Relaxed surfaces of KCuF4 (I4/mcm)

Miller indices refer to the conventional cell with roughly a = 5.9 Å, c = 11.2 Å. A slab's termination, or an adsorbate's site, needn't be the most stable one. Unless it was free, the lattice is the bulk crystal's, which may come from another functional.

A (112) slab (8 Cu, 32 F and 8 K atoms), relaxed in r2SCAN+U with the first 22 atoms held:
48
Lattice="6.911 0 0 0 8.0829 0 0 0 28.8627" pbc="T T F"
F 0.005 0.77 12.073
F 0.005 3.272 12.073
F 2.731 6.062 12.496
K 4.458 0 12.792
Cu 1.003 2.021 12.792
K 4.458 4.041 12.792
Cu 1.003 6.062 12.792
F 6.185 6.062 13.088
F 2 0.77 13.511
F 2 3.272 13.511
F 5.285 2.021 14.337
F 1.268 6.062 14.526
F 4.553 4.811 15.352
F 4.553 7.313 15.352
F 0.368 2.021 15.775
K 2.095 0 16.071
Cu 5.55 2.021 16.071
K 2.095 4.041 16.071
Cu 5.55 6.062 16.071
F 3.821 2.021 16.367
F 6.547 4.811 16.789
F 6.547 7.313 16.789
F 2.561 2.021 8.082
F 5.01 2.021 8.751
F 2.403 4.817 9.018
F 2.403 7.308 9.018
K 0.058 0.176 9.547
K 0.058 3.865 9.547
Cu 3.447 2.021 9.573
Cu 3.451 6.062 9.638
F 4.565 4.819 10.195
F 4.565 7.305 10.195
F 1.9 2.021 10.441
F 4.296 2.021 11.115
F 0.715 6.062 11.061
F 2.257 6.062 17.747
F 5.838 2.021 17.802
F 4.653 6.062 18.422
F 1.988 0.778 18.668
F 1.988 3.264 18.668
Cu 3.102 2.021 19.224
K 6.494 4.218 19.316
Cu 3.106 6.062 19.29
K 6.494 7.906 19.316
F 4.149 0.775 19.845
F 4.149 3.266 19.845
F 1.542 6.062 20.111
F 3.991 6.062 20.781

A (100) slab (8 Cu, 32 F and 8 K atoms), relaxed in r2SCAN+U:
48
Lattice="5.7155 0 0 0 11.2122 0 0 0 25.9026" pbc="T T F"
F 1.919 1.232 7.883
F 3.796 4.374 7.883
F 3.796 6.839 7.883
F 1.919 9.98 7.883
Cu 2.799 0 8.743
K 0 2.803 8.653
Cu 2.917 5.606 8.743
K 0 8.409 8.653
F 3.767 1.229 9.552
F 1.948 4.377 9.552
F 1.948 6.835 9.552
F 3.767 9.983 9.552
F 0.872 1.23 10.646
F 4.844 4.376 10.646
F 4.844 6.836 10.646
F 0.872 9.982 10.646
Cu 5.703 0 11.532
K 2.858 2.803 11.512
Cu 0.013 5.606 11.532
K 2.858 8.409 11.512
F 4.82 1.229 12.419
F 0.896 4.377 12.419
F 0.896 6.835 12.419
F 4.82 9.984 12.419
F 1.962 1.229 13.484
F 3.753 4.377 13.484
F 3.753 6.835 13.484
F 1.962 9.984 13.484
Cu 2.845 0 14.371
K 0 2.803 14.39
Cu 2.87 5.606 14.371
K 0 8.409 14.39
F 3.73 1.23 15.257
F 1.986 4.376 15.257
F 1.986 6.836 15.257
F 3.73 9.982 15.257
F 0.909 1.229 16.35
F 4.806 4.377 16.35
F 4.806 6.835 16.35
F 0.909 9.983 16.35
Cu 5.657 0 17.16
K 2.858 2.803 17.249
Cu 0.059 5.606 17.16
K 2.858 8.409 17.249
F 4.777 1.232 18.02
F 0.938 4.374 18.02
F 0.938 6.839 18.02
F 4.777 9.98 18.02

A (101) slab (12 Cu, 48 F and 12 K atoms), relaxed in r2SCAN+U with the first 30 atoms held:
72
Lattice="6.911 0 0 -2.1842 10.4079 0 0 0 30.9831" pbc="T T F"
F 0.737 0.637 12.872
K -0.09 3.179 12.946
F 3.1 5.841 12.872
K 2.274 8.383 12.946
F 4.363 2.129 13.019
F -0.184 7.333 13.019
F 5.095 4.935 13.989
F 0.547 10.139 13.989
Cu 3.366 4.749 14.219
Cu -1.182 9.953 14.219
F 1.637 4.562 14.448
F 4 9.766 14.448
F 0.005 2.165 15.418
F 2.369 7.369 15.418
K 4.458 1.114 15.492
K -0.09 6.318 15.492
F 3.631 3.656 15.565
F -0.916 8.86 15.565
F 2 1.259 16.535
F 4.363 6.463 16.535
Cu 1.003 2.683 16.765
Cu 3.366 7.887 16.765
F 0.005 4.108 16.994
F 2.369 9.312 16.994
F 5.285 1.71 17.964
K 4.458 4.253 18.038
F 0.737 6.914 17.964
K -0.09 9.457 18.038
F 2 3.202 18.111
F 4.363 8.406 18.111
F 4.854 3.757 7.654
K 2.665 2.019 7.979
F 0.375 3.427 8.255
F -0.209 9.938 8.358
F 2.259 10.328 8.494
Cu 5.74 3.23 9.063
Cu 1.121 9.246 9.295
F 4.197 3.06 9.899
F 2.437 8.333 10.029
F -0.029 8.244 10.162
F 4.875 6.085 10.315
K 4.616 10.112 10.289
F 2.242 1.107 10.427
F -0.353 2.476 10.41
K 2.435 5.296 10.39
F 4.29 0.203 11.448
F 0.047 5.412 11.443
Cu 3.306 1.633 11.719
Cu -1.107 6.725 11.652
F 4.659 8.037 11.888
F 2.355 3.092 11.966
F 0.411 0.858 19.064
F 2.642 5.827 19.104
Cu 5.598 0.551 19.244
Cu 0.895 5.764 19.273
F -0.846 5.753 19.44
F 3.864 0.332 19.529
F 0.994 4.553 20.531
F 3.738 9.765 20.48
K 2.342 2.34 20.614
K 4.256 7.11 20.77
F -0.481 8.998 20.836
F 4.264 4.255 20.894
F 5.513 2.134 21.01
F 1.596 7.666 21.02
Cu 5.723 3.739 21.739
Cu 1.022 9.155 21.734
F 2.571 0.249 22.426
F -1.097 5.287 22.52
K 6.765 0.385 22.658
F 0.155 3.064 22.664
F 2.43 9.238 22.778

A (102) slab (12 Cu, 48 F and 12 K atoms), relaxed in r2SCAN+U with the first 28 atoms held:
72
Lattice="5.7155 0 0 0 16.0119 0 0 0 28.5598" pbc="T T F"
F 0.885 5.582 11.782
F 4.831 13.588 11.782
F 1.973 0.075 12.775
F 3.742 8.081 12.775
F 4.831 4.319 13.021
F 0.885 12.325 13.021
K 0 1.808 13.279
Cu 0 5.811 13.279
K 0 9.814 13.279
Cu 0 13.817 13.279
F 0.885 7.304 13.537
F 4.831 15.309 13.537
F 1.973 3.542 13.783
F 3.742 11.548 13.783
F 4.831 6.04 14.776
F 0.885 14.046 14.776
F 3.742 2.279 15.022
F 1.973 10.285 15.022
Cu 2.858 3.771 15.28
K 2.858 7.774 15.28
Cu 2.858 11.777 15.28
K 2.858 15.78 15.28
F 1.973 5.263 15.539
F 3.742 13.269 15.539
F 0.885 1.502 15.784
F 4.831 9.507 15.784
F 3.742 4 16.778
F 1.973 12.006 16.778
F 5.132 0.85 8.203
F 0.583 8.856 8.203
F 4.474 3.164 8.999
F 1.241 11.17 8.999
K 5.602 6.298 9.282
K 0.113 14.304 9.282
Cu 5.538 1.875 9.546
Cu 0.178 9.881 9.546
F 2.264 7.143 9.74
F 3.452 15.149 9.74
F 0.922 0.629 10.144
F 4.793 8.635 10.144
F 0.358 2.938 10.845
F 5.358 10.944 10.845
F 3.754 1.108 11.287
K 2.905 3.711 11.288
F 3.896 6.161 11.266
Cu 2.953 7.644 11.267
F 1.962 9.114 11.287
K 2.811 11.717 11.288
F 1.819 14.167 11.266
Cu 2.763 15.65 11.267
F 4.82 0.468 17.273
Cu 0.095 1.938 17.293
F 1.039 3.421 17.294
K 0.047 5.871 17.272
F 0.896 8.474 17.273
Cu 5.62 9.944 17.293
F 4.677 11.427 17.294
K 5.669 13.877 17.272
F 3.215 6.644 17.715
F 2.5 14.65 17.715
F 1.936 0.947 18.415
F 3.78 8.953 18.415
F 5.121 2.439 18.819
F 0.594 10.445 18.819
Cu 2.68 7.707 19.014
Cu 3.036 15.713 19.014
K 2.744 3.284 19.278
K 2.971 11.29 19.278
F 1.616 6.418 19.56
F 4.099 14.424 19.56
F 3.441 0.726 20.357
F 2.275 8.732 20.357

A (213) slab (10 Cu, 40 F and 10 K atoms), relaxed in r2SCAN+U with the first 25 atoms held:
60
Lattice="6.911 0 0 2.3634 12.5598 0 0 0 27.7484" pbc="T T F"
F 5.095 0.744 11.68
F 6.727 10.346 11.931
Cu 3.366 0.667 11.965
F 2.369 3.548 12
F 1.637 0.59 12.251
F 3.1 8.922 12.401
K 6.821 2.618 12.493
F 2.369 5.964 12.653
Cu 3.366 4.568 13.02
F 4.363 3.173 13.388
K 6.821 6.519 13.548
F 3.631 0.215 13.639
F 5.095 8.547 13.789
F 4.363 5.589 14.041
Cu 3.366 8.47 14.075
F 2.369 11.351 14.109
F 1.637 8.393 14.361
F 7.648 4.165 14.511
K 6.821 10.42 14.603
F 6.916 1.207 14.763
Cu 3.366 12.371 15.13
F 4.363 10.976 15.497
K 4.458 1.762 15.657
F 3.631 8.017 15.749
F 2.731 3.79 15.899
F 4.248 0.931 7.916
F 4.983 5.837 8.338
K 4.353 12.317 8.558
F 8.596 12.229 8.813
Cu 5.656 1.341 8.89
F 5.128 3.005 9.007
F 7.41 5.56 9.029
K 2.512 3.639 9.441
F 7.208 1.78 9.617
Cu 5.822 5.418 9.8
F 4.588 8.459 9.903
F 3.099 1.184 10.305
K 2.323 7.222 10.467
F 4.258 5.301 10.627
F 4.684 10.821 10.624
Cu 5.627 9.369 10.971
F 6.673 7.971 11.147
F 6.646 4.975 11.287
K 2.252 11.302 11.622
F 2.042 0.855 16.047
F 6.575 7.199 16.141
Cu 0.992 3.751 16.217
F 6.151 3.749 16.472
K 4.313 5.707 16.871
F 1.657 5.985 16.938
F 6.652 11.938 16.875
Cu 8.033 7.647 17.035
F 9.121 11.795 17.039
F 7.476 9.312 17.066
F 1.266 3.294 17.854
F 2.496 8.034 18.049
K 4.208 10.316 18.073
Cu 7.777 11.387 18.122
F 6.44 11.05 19.19
F 8.918 10.918 19.35

A (101) slab (12 Cu, 48 F and 12 K atoms), relaxed in r2SCAN+U with the first 30 atoms held:
72
Lattice="5.7155 0 0 0 12.5849 0 0 0 30.9831" pbc="T T F"
F 4.831 0.408 12.872
K 0 4.896 12.946
F 1.973 6.7 12.872
K 2.858 11.189 12.946
F 1.973 3.092 13.019
F 4.831 9.385 13.019
F 4.831 2.598 13.989
F 1.973 8.891 13.989
Cu 0 1.101 14.219
Cu 2.858 7.394 14.219
F 3.742 5.897 14.448
F 0.885 12.189 14.448
F 0.885 5.402 15.418
F 3.742 11.695 15.418
K 2.858 3.598 15.492
K 0 9.891 15.492
F 0.885 1.795 15.565
F 3.742 8.087 15.565
F 3.742 1.3 16.535
F 0.885 7.593 16.535
Cu 0 6.096 16.765
Cu 2.858 12.388 16.765
F 4.831 4.599 16.994
F 1.973 10.891 16.994
K 0 2.301 18.038
F 1.973 4.104 17.964
K 2.858 8.593 18.038
F 4.831 10.397 17.964
F 1.973 0.497 18.111
F 4.831 6.789 18.111
F 4.038 3.574 8.226
K 2.749 1.142 8.273
F 5.534 1.557 8.297
F 2.329 8.75 8.338
F 1.67 11.193 8.435
Cu 5.504 3.16 9.087
Cu 2.736 10.106 9.333
F 5.631 4.775 9.735
F 1.278 2.699 9.923
K 3.073 6.428 10.1
F 3.294 11.534 10.226
F 3.822 9.092 10.268
F 0.771 7.707 10.432
F 3.992 1.776 10.477
K 0.119 12.388 10.488
F 0.923 10.022 11.344
F 3.665 4.009 11.492
Cu 2.933 2.44 11.724
Cu 5.682 8.567 11.71
F 2.102 0.9 11.923
F 4.732 7.135 12.068
F 1.874 6.355 18.915
F 4.96 0.004 19.06
Cu 2.824 4.922 19.273
Cu 0.075 11.049 19.259
F 0.807 9.481 19.491
F 3.78 3.467 19.639
K 2.977 1.101 20.495
F 1.134 11.713 20.506
F 3.629 5.782 20.551
F 0.964 4.397 20.715
F 0.436 1.955 20.757
K 0.216 7.061 20.884
F 4.136 10.791 21.06
F 2.773 8.714 21.248
Cu 5.594 3.383 21.65
Cu 2.646 10.329 21.896
F 4.527 2.297 22.548
F 5.187 4.74 22.645
F 2.676 11.932 22.686
K 5.607 12.347 22.711
F 1.181 9.915 22.757
